Relaxed structures from a DFT study of interstitial H in amorphous In-Zn oxide (In:Zn = 1:5)

They can include metastable forms and reference structures, such as a clean host or a free molecule. Learned potentials proposed many of the starting structures, and made any amorphous part.

A periodic cell (HIn12O78Zn60, charge -1), relaxed in r2SCAN:
151
Lattice="12.2896 0 0 0 12.2896 0 0 0 12.2896" pbc="T T T"
O 3.95 0.507 0.121
Zn 9.5 5.114 0.061
Zn 6.794 3.358 0.339
O 0.795 8.011 0.332
O 0.353 1.455 0.581
O 10.479 6.895 0.628
Zn 11.24 8.773 0.554
O 9.248 9.576 0.682
O 9.769 0.662 0.926
O 6.54 10.838 0.889
Zn 2.437 5 0.985
O 6.577 7.323 0.966
O 6.916 1.518 1.086
Zn 4.636 7.715 1.232
O 2.976 3.15 1.336
Zn 2.954 11.652 1.257
Zn 7.619 8.909 1.356
O 5.874 4.523 1.539
O 11.695 10.523 1.638
O 0.679 5.518 1.653
Zn 9.825 11.118 1.697
Zn 11.122 1.608 1.909
O 3.306 6.536 1.999
Zn 1.423 7.317 2.007
Zn 1.477 2.138 2.114
O 8.76 5.269 2.064
Zn 8.181 0.861 2.299
Zn 6.944 5.91 2.32
Zn 4.689 3.377 2.426
Zn 10.157 6.773 2.493
O 4.787 9.131 2.63
Zn 6.161 10.625 2.746
O 10.999 3.167 3.017
O 0.265 0.835 3.148
O 2.841 11.26 3.072
O 7.436 9.12 3.276
Zn 0.162 4.821 3.399
O 1.303 8.661 3.391
Zn 11.997 9.799 3.42
O 9.127 11.725 3.422
Zn 3.107 9.334 3.455
O 4.622 1.834 3.584
O 10.485 8.526 3.646
O 8.222 2.172 3.733
In 9.258 4.045 3.712
O 1.39 3.186 3.787
Zn 3.423 6.037 3.906
O 10.726 5.718 4.037
Zn 5.722 8.184 4.047
Zn 9.058 9.835 4.055
Zn 4.169 12.285 4.128
O 4.388 4.436 4.231
Zn 1.331 11.989 4.205
O 6.017 11.788 4.256
O 6.776 6.486 4.4
Zn 6.477 1.542 4.489
Zn 12.077 2.318 4.496
O 1.563 5.77 4.612
Zn 9.32 0.805 4.854
In 3.129 2.762 4.865
O 3.649 7.813 4.87
Zn 1.67 7.684 5.062
Zn 10.919 7.346 5.183
O 0.063 10.775 5.176
O 2.725 0.631 5.302
In 6.106 4.728 5.463
O 8.287 4.153 5.732
O 10.887 1.526 5.771
O 5.985 9.05 5.852
O 8.642 9.769 5.95
O 5.882 2.673 6.031
In 7.711 7.808 6.008
O 7.835 0.647 6.062
In 6.766 11.079 6.189
O 11.538 4.176 6.271
O 0.204 7.561 6.302
Zn 11.709 12.191 6.383
Zn 9.831 5.061 6.544
O 9.546 6.987 6.539
O 2.257 3.453 6.622
In 0.969 5.258 6.564
Zn 4.212 8.681 6.599
Zn 0.518 9.477 6.605
O 2.539 9.779 6.686
Zn 2.702 11.772 6.929
O 5.086 5.612 7.03
O 4.822 11.821 6.991
In 7.775 2.463 7.228
Zn 4.99 1.427 7.308
Zn 11.097 2.713 7.483
O 1.003 0.528 7.553
Zn 3.666 4.528 7.662
Zn 9.365 10.231 7.699
O 10.609 11.662 7.899
O 7.33 7.311 8.073
O 2.161 5.667 8.19
O 7.429 10.65 8.221
In 1.964 2.226 8.408
O 6.529 1.33 8.544
O 9.487 2.301 8.516
O 4.045 2.72 8.477
O 4.731 8.983 8.541
O 0.368 9.801 8.513
O 9.938 5.01 8.562
Zn 6.229 5.75 8.575
O 7.069 4.004 8.718
Zn 2.331 9.545 8.68
Zn 4.735 10.999 8.775
In 9.243 6.921 8.901
Zn 6.685 8.972 8.873
Zn 0.155 11.66 8.948
O 0.123 3.172 8.96
O 9.817 8.879 9.138
O 2.827 11.438 9.064
Zn 9.996 0.609 9.289
Zn 5.787 2.741 9.627
Zn 11.574 4.892 9.589
Zn 7.122 12.115 9.562
Zn 8.682 3.991 9.834
Zn 11.803 8.619 9.764
Zn 1.732 6.351 9.926
O 2.343 8.203 10.011
O 12.061 6.718 10.118
Zn 4.26 7.896 10.135
O 5.466 6.385 10.306
O 11.74 0.51 10.392
O 2.166 1.852 10.543
O 5.505 11.412 10.487
O 8.827 11.985 10.545
O 8.58 6.016 10.736
O 7.25 8.911 10.778
Zn 2.932 12.222 10.783
In 9.15 9.948 10.906
H 6.924 1.263 10.993
In 0.153 2.463 11.043
Zn 4.428 5.037 11.168
O 11.311 9.952 11.181
O 5.168 3.292 11.339
O 2.583 5.298 11.35
Zn 7.076 6.985 11.393
O 11.447 4.285 11.482
O 8.557 3.365 11.698
Zn 5.722 9.89 11.687
Zn 8.484 1.332 11.842
Zn 2.165 9.05 11.791
Zn 3.509 2.391 11.913
O 4.171 8.763 11.948
O 1.883 11.001 12.045
Zn 12.155 6.12 12.184
In 12.169 11.675 12.188
Zn 5.905 0.264 12.266

A periodic cell (HIn12O78Zn60, charge -1), relaxed in HSE06:
151
Lattice="12.2896 0 0 0 12.2896 0 0 0 12.2896" pbc="T T T"
O 3.937 0.503 0.129
Zn 9.478 5.131 0.077
Zn 6.777 3.336 0.333
O 0.79 8.011 0.329
Zn 11.234 8.769 0.546
O 0.354 1.443 0.561
O 10.48 6.883 0.641
O 9.242 9.58 0.67
O 9.763 0.669 0.929
O 6.521 10.818 0.906
Zn 2.436 5.01 0.973
O 6.578 7.324 0.968
O 6.925 1.498 1.069
Zn 4.639 7.73 1.236
Zn 2.947 11.623 1.249
O 2.977 3.159 1.332
Zn 7.606 8.929 1.354
O 5.891 4.501 1.558
O 11.693 10.529 1.63
O 0.683 5.516 1.653
Zn 9.827 11.121 1.687
Zn 11.138 1.606 1.888
O 3.314 6.534 2
Zn 1.433 7.313 1.993
Zn 1.478 2.151 2.099
O 8.761 5.272 2.099
Zn 8.205 0.885 2.295
Zn 6.946 5.906 2.313
Zn 4.674 3.392 2.442
Zn 10.152 6.771 2.51
O 4.788 9.117 2.65
Zn 6.158 10.608 2.771
O 10.99 3.154 3.013
O 0.293 0.833 3.123
O 2.863 11.255 3.072
O 7.439 9.111 3.279
Zn 0.165 4.819 3.395
O 1.311 8.655 3.381
Zn 12.001 9.784 3.413
O 9.137 11.717 3.418
Zn 3.113 9.333 3.482
O 4.619 1.851 3.606
O 10.483 8.525 3.648
O 8.226 2.177 3.734
In 9.268 4.041 3.723
O 1.388 3.184 3.783
Zn 3.425 6.038 3.909
O 10.733 5.705 4.043
Zn 4.169 0.014 4.129
Zn 5.731 8.182 4.064
Zn 9.051 9.835 4.063
Zn 1.347 11.987 4.194
O 4.385 4.437 4.253
O 6.014 11.791 4.267
O 6.774 6.486 4.431
Zn 6.485 1.543 4.504
Zn 12.076 2.29 4.463
O 1.568 5.758 4.621
Zn 9.313 0.802 4.852
In 3.115 2.766 4.859
O 3.645 7.812 4.883
Zn 1.664 7.669 5.045
Zn 10.91 7.337 5.187
O 0.08 10.779 5.167
O 2.723 0.641 5.304
In 6.107 4.728 5.471
O 8.29 4.15 5.726
O 10.9 1.513 5.757
O 5.991 9.057 5.862
O 5.905 2.685 6.037
In 7.707 7.814 6.02
O 8.63 9.765 5.955
O 7.831 0.648 6.064
In 6.761 11.088 6.195
O 11.528 4.198 6.3
O 0.205 7.57 6.284
Zn 11.725 12.189 6.383
O 9.532 6.993 6.54
O 2.254 3.44 6.615
Zn 9.815 5.069 6.564
In 0.969 5.241 6.553
Zn 4.216 8.696 6.604
Zn 0.527 9.476 6.602
O 2.543 9.782 6.691
Zn 2.711 11.771 6.929
O 5.094 5.59 7.038
O 4.824 11.829 6.997
In 7.778 2.462 7.233
Zn 5.002 1.438 7.303
Zn 11.104 2.706 7.47
O 1.017 0.528 7.561
Zn 3.658 4.519 7.65
Zn 9.357 10.234 7.702
O 10.617 11.655 7.891
O 7.335 7.315 8.075
O 2.143 5.646 8.176
O 7.423 10.66 8.214
In 1.961 2.227 8.405
O 6.535 1.333 8.532
O 9.49 2.293 8.494
O 4.029 2.71 8.471
O 0.366 9.796 8.511
O 9.925 5.027 8.58
Zn 6.236 5.753 8.575
O 4.74 8.997 8.551
O 7.069 4.002 8.722
Zn 2.326 9.556 8.683
Zn 4.734 11.009 8.783
In 9.232 6.927 8.913
Zn 6.693 8.981 8.869
Zn 0.155 11.657 8.941
O 0.126 3.154 8.957
O 9.802 8.875 9.149
O 2.832 11.437 9.076
Zn 10.002 0.602 9.278
Zn 5.787 2.735 9.622
Zn 11.564 4.879 9.594
Zn 7.127 12.127 9.566
Zn 8.667 4.011 9.846
Zn 11.793 8.616 9.758
Zn 1.727 6.354 9.907
O 2.348 8.2 9.999
O 12.061 6.71 10.113
Zn 4.261 7.907 10.135
O 5.46 6.389 10.3
O 11.745 0.499 10.396
O 2.163 1.856 10.537
O 5.516 11.43 10.493
O 8.835 11.979 10.536
O 8.572 6.037 10.74
O 7.252 8.926 10.776
Zn 2.911 12.231 10.789
In 9.149 9.954 10.907
H 6.941 1.311 10.962
In 0.158 2.448 11.03
Zn 4.422 5.037 11.145
O 11.302 9.951 11.179
O 5.154 3.296 11.331
O 2.587 5.314 11.344
Zn 7.061 7.004 11.387
O 11.475 4.26 11.473
O 8.558 3.391 11.71
Zn 5.721 9.899 11.678
Zn 8.485 1.347 11.841
Zn 2.159 9.037 11.778
Zn 3.508 2.386 11.916
O 4.169 8.77 11.947
O 1.873 10.993 12.042
Zn 12.148 6.109 12.185
In 12.17 11.662 12.181
Zn 5.891 0.249 12.285

A periodic cell (HIn12O78Zn60, charge -1), relaxed in r2SCAN:
151
Lattice="12.2896 0 0 0 12.2896 0 0 0 12.2896" pbc="T T T"
Zn 5.796 0.103 0.074
O 3.915 0.455 0.218
Zn 6.93 3.308 0.333
O 0.851 8.016 0.343
O 0.497 1.556 0.528
Zn 11.287 8.788 0.525
O 7.173 1.3 0.634
O 10.56 6.928 0.594
O 10.168 0.46 0.726
O 9.236 9.566 0.668
Zn 2.466 5.006 0.909
O 6.595 7.238 0.959
O 6.545 10.777 0.984
Zn 4.657 7.681 1.225
Zn 2.791 11.637 1.299
O 3.071 3.201 1.398
Zn 7.648 8.833 1.37
O 0.705 5.478 1.639
O 11.739 10.473 1.639
Zn 9.876 11.053 1.73
Zn 11.233 1.61 1.836
O 6.253 4.173 1.879
O 8.872 5.215 1.935
O 3.353 6.473 1.983
Zn 1.454 7.269 2.011
Zn 1.568 2.17 2.141
Zn 7.923 0.657 2.227
Zn 7.047 5.86 2.304
Zn 10.229 6.694 2.443
Zn 4.691 3.405 2.537
O 4.775 9.043 2.67
Zn 6.117 10.513 2.833
O 10.979 3.107 2.958
O 0.359 0.818 3.063
O 2.801 11.219 3.12
O 7.412 9.033 3.28
O 8.958 11.657 3.317
Zn 0.173 4.789 3.389
O 1.323 8.611 3.395
Zn 11.998 9.694 3.39
Zn 3.112 9.295 3.498
O 8.052 2.067 3.565
In 9.202 3.946 3.596
O 10.459 8.465 3.604
O 4.546 1.812 3.716
O 1.394 3.144 3.873
Zn 3.399 5.998 3.9
O 10.716 5.63 4.015
Zn 9.029 9.74 4.038
Zn 5.715 8.06 4.068
Zn 1.248 11.931 4.223
Zn 4.072 12.277 4.157
O 4.398 4.43 4.287
O 6.853 6.418 4.34
O 5.926 11.74 4.293
Zn 12.037 2.268 4.457
Zn 6.398 1.512 4.607
O 1.533 5.772 4.574
Zn 9.172 0.797 4.702
O 3.653 7.748 4.896
In 3.126 2.786 5.008
Zn 10.858 7.276 5.14
Zn 1.673 7.665 5.093
O 12.262 10.723 5.147
O 2.567 0.565 5.444
In 6.172 4.689 5.441
O 10.739 1.434 5.559
O 8.341 4.032 5.634
O 5.999 8.974 5.863
O 8.648 9.709 5.942
In 7.698 7.71 6.04
O 7.778 0.623 6.051
O 5.875 2.678 6.168
O 0.126 7.585 6.234
In 6.777 10.998 6.188
Zn 11.342 12.058 6.243
O 11.623 4.029 6.265
Zn 9.893 4.911 6.511
In 0.929 5.293 6.547
O 9.528 6.851 6.512
Zn 0.503 9.467 6.576
O 2.491 3.769 6.705
Zn 4.257 8.52 6.653
O 2.578 9.714 6.66
H 1.228 0.965 6.785
O 5.335 5.94 6.883
Zn 3.01 11.627 6.894
O 4.975 11.77 7.123
In 7.848 2.428 7.235
O 0.48 0.874 7.404
Zn 4.908 1.436 7.48
Zn 3.709 5.198 7.528
Zn 11.473 2.564 7.558
Zn 9.356 10.134 7.709
O 10.565 11.586 7.924
O 2.134 6.23 7.951
O 7.437 7.355 8.142
O 7.462 10.63 8.237
O 9.662 2.292 8.422
O 10.091 4.999 8.53
O 0.383 9.851 8.467
In 2.65 2.55 8.55
O 7.263 4.092 8.613
Zn 6.3 5.795 8.576
O 4.746 8.991 8.595
Zn 2.324 9.496 8.638
O 6.515 1.468 8.7
In 9.35 6.881 8.901
Zn 6.702 8.962 8.907
Zn 4.686 10.972 8.915
Zn 0.228 11.721 8.855
O 0.513 3.34 8.978
O 4.177 4.019 9.029
O 2.725 11.465 9.007
O 9.826 8.867 9.172
Zn 10.053 0.608 9.266
Zn 11.728 4.92 9.55
Zn 7.113 12.12 9.465
Zn 5.863 3.063 9.581
Zn 8.858 3.961 9.761
Zn 1.723 6.452 9.831
Zn 11.8 8.704 9.753
O 12.053 6.795 10.075
O 2.377 8.277 10.059
Zn 4.275 7.879 10.202
O 11.845 0.595 10.294
O 5.489 6.386 10.307
O 8.769 12.084 10.524
O 2.405 1.937 10.622
O 5.583 11.469 10.553
O 8.637 5.971 10.727
Zn 4.247 4.912 10.792
O 7.268 8.909 10.813
Zn 2.829 12.282 10.78
In 9.136 9.991 10.911
In 0.357 2.544 10.981
O 11.284 10.027 11.167
O 2.464 5.355 11.289
O 5.324 3.314 11.434
O 11.482 4.311 11.436
Zn 7.105 6.923 11.369
O 8.646 3.245 11.577
Zn 5.777 9.854 11.724
Zn 8.868 1.321 11.827
Zn 2.174 9.111 11.821
Zn 3.72 2.375 12.045
O 4.189 8.803 11.988
O 1.813 11.059 12.019
Zn 12.234 6.144 12.145
In 12.077 11.775 12.178
Zn 9.631 5.098 12.274

A periodic cell (HIn12O78Zn60, charge -1), relaxed in HSE06:
151
Lattice="12.2896 0 0 0 12.2896 0 0 0 12.2896" pbc="T T T"
Zn 5.793 0.091 0.085
O 3.913 0.453 0.23
Zn 6.917 3.29 0.327
O 0.85 8.02 0.341
O 0.495 1.551 0.508
Zn 11.286 8.784 0.517
O 7.177 1.286 0.634
O 10.566 6.916 0.607
O 10.168 0.457 0.721
O 9.225 9.564 0.651
Zn 2.482 5.018 0.905
O 6.596 7.24 0.961
O 6.522 10.759 0.992
Zn 4.66 7.696 1.227
Zn 2.785 11.627 1.299
O 3.08 3.209 1.396
Zn 7.629 8.854 1.368
O 0.72 5.476 1.639
O 11.734 10.471 1.632
Zn 9.874 11.046 1.712
Zn 11.249 1.606 1.817
O 6.246 4.171 1.867
O 8.872 5.213 1.966
O 3.365 6.477 1.992
Zn 1.47 7.269 1.995
Zn 1.571 2.188 2.124
Zn 7.947 0.683 2.232
Zn 7.044 5.851 2.297
Zn 10.222 6.695 2.457
Zn 4.69 3.414 2.55
O 4.774 9.032 2.686
Zn 6.11 10.502 2.848
O 10.969 3.093 2.948
O 0.393 0.815 3.035
O 2.823 11.219 3.126
O 7.412 9.031 3.281
O 8.968 11.655 3.306
Zn 0.185 4.791 3.388
O 1.331 8.607 3.383
Zn 12.001 9.682 3.385
Zn 3.117 9.297 3.522
O 8.056 2.079 3.571
In 9.223 3.947 3.611
O 10.455 8.466 3.606
O 4.543 1.826 3.738
O 1.392 3.141 3.871
Zn 3.41 6.006 3.91
O 10.731 5.622 4.019
Zn 9.022 9.742 4.04
Zn 5.722 8.062 4.083
Zn 4.074 0.003 4.172
Zn 1.268 11.935 4.22
O 4.405 4.434 4.3
O 5.929 11.745 4.298
Zn 12.038 2.237 4.417
O 6.851 6.419 4.361
Zn 6.405 1.515 4.617
O 1.545 5.757 4.585
Zn 9.162 0.799 4.701
O 3.643 7.759 4.911
In 3.116 2.795 5.001
Zn 10.855 7.272 5.145
Zn 1.661 7.647 5.072
O 12.276 10.728 5.134
O 2.567 0.582 5.449
In 6.177 4.688 5.448
O 10.747 1.417 5.532
O 8.346 4.035 5.628
O 6.005 8.98 5.87
O 8.636 9.704 5.941
In 7.694 7.713 6.045
O 7.779 0.621 6.058
O 5.903 2.686 6.17
O 0.13 7.603 6.219
In 6.777 11.003 6.189
Zn 11.353 12.057 6.236
O 11.618 4.054 6.296
Zn 9.883 4.92 6.529
In 0.941 5.272 6.542
O 9.514 6.858 6.508
Zn 4.25 8.569 6.649
Zn 0.521 9.474 6.569
O 2.488 3.754 6.697
O 2.581 9.748 6.67
H 1.226 0.973 6.799
O 5.337 5.911 6.885
Zn 3.008 11.666 6.923
O 4.982 11.767 7.119
In 7.847 2.427 7.238
O 0.469 0.862 7.397
Zn 4.921 1.434 7.475
Zn 3.704 5.181 7.522
Zn 11.483 2.57 7.56
Zn 9.347 10.127 7.708
O 2.122 6.205 7.944
O 10.562 11.576 7.909
O 7.435 7.351 8.136
O 7.458 10.629 8.228
O 9.66 2.286 8.401
In 2.665 2.536 8.55
O 10.073 5.015 8.548
O 0.376 9.848 8.464
O 7.262 4.087 8.614
Zn 6.295 5.789 8.572
O 4.749 9.002 8.602
Zn 2.317 9.52 8.644
O 6.527 1.467 8.696
In 9.325 6.88 8.914
Zn 6.703 8.961 8.899
Zn 4.687 10.979 8.916
Zn 0.196 11.713 8.852
O 0.513 3.332 8.987
O 4.174 4.012 9.026
O 2.736 11.468 9.027
Zn 10.046 0.602 9.246
O 9.814 8.855 9.177
Zn 7.114 12.116 9.462
Zn 5.856 3.056 9.57
Zn 11.709 4.911 9.564
Zn 11.792 8.694 9.745
Zn 8.84 3.973 9.772
Zn 1.725 6.456 9.824
O 2.376 8.281 10.046
O 12.061 6.785 10.08
Zn 4.271 7.888 10.199
O 11.834 0.587 10.299
O 5.486 6.393 10.298
O 8.775 12.075 10.513
O 2.397 1.944 10.625
O 5.59 11.476 10.552
O 8.629 5.979 10.737
Zn 2.815 0.005 10.794
Zn 4.256 4.91 10.779
O 7.27 8.918 10.805
In 9.136 9.989 10.908
In 0.354 2.532 10.969
O 11.274 10.024 11.162
O 2.489 5.382 11.293
O 5.319 3.303 11.425
O 11.489 4.292 11.442
Zn 7.09 6.934 11.367
O 8.645 3.243 11.582
Zn 5.773 9.859 11.71
Zn 8.863 1.313 11.825
Zn 2.17 9.108 11.806
Zn 3.716 2.371 12.046
O 4.187 8.805 11.985
O 1.798 11.061 12.024
Zn 12.236 6.137 12.151
In 12.068 11.767 12.173
Zn 9.63 5.101 12.284
